Relaxed surfaces of La10Sn4O3 (I4/mmm)

Miller indices refer to the conventional cell with roughly a = 5.0 Å, c = 37.3 Å. A slab's termination, or an adsorbate's site, needn't be the most stable one. Unless it was free, the lattice is the bulk crystal's, which may come from another functional.

A (001) slab with La8Sn2O3 beyond the crystal's formula (18 La, 6 O and 6 Sn atoms), relaxed in r2SCAN:
30
Lattice="5.0061 0 0 0 5.0061 0 0 0 44.6386" pbc="T T F"
O 0 0 7.883
La 2.503 0 7.94
La 0 2.503 7.94
Sn 2.503 2.503 10.375
La 0 0 10.483
O 0 0 13.013
La 2.503 0 12.99
La 0 2.503 12.99
La 0 0 15.534
Sn 2.503 2.503 15.543
La 2.503 0 18.055
La 0 2.503 18.055
O 0 0 18.182
Sn 2.503 2.503 20.423
La 0 0 20.914
La 2.503 2.503 23.725
Sn 0 0 24.215
O 2.503 2.503 26.457
La 2.503 0 26.583
La 0 2.503 26.583
Sn 0 0 29.096
La 2.503 2.503 29.105
La 2.503 0 31.649
La 0 2.503 31.649
O 2.503 2.503 31.626
La 2.503 2.503 34.156
Sn 0 0 34.263
La 2.503 0 36.698
La 0 2.503 36.698
O 2.503 2.503 36.756

A (001) slab with La2O beyond the crystal's formula (12 La, 4 O and 4 Sn atoms), relaxed in r2SCAN:
20
Lattice="5.0061 0 0 0 5.0061 0 0 0 34.281" pbc="T T F"
O 0 0 7.819
La 2.503 0 7.876
La 0 2.503 7.876
Sn 2.503 2.503 10.305
La 0 0 10.419
La 2.503 0 12.89
La 0 2.503 12.89
O 0 0 13.05
Sn 2.503 2.503 15.248
La 0 0 15.723
La 2.503 2.503 18.558
Sn 0 0 19.033
O 2.503 2.503 21.231
La 2.503 0 21.391
La 0 2.503 21.391
La 2.503 2.503 23.862
Sn 0 0 23.976
La 2.503 0 26.405
La 0 2.503 26.405
O 2.503 2.503 26.462
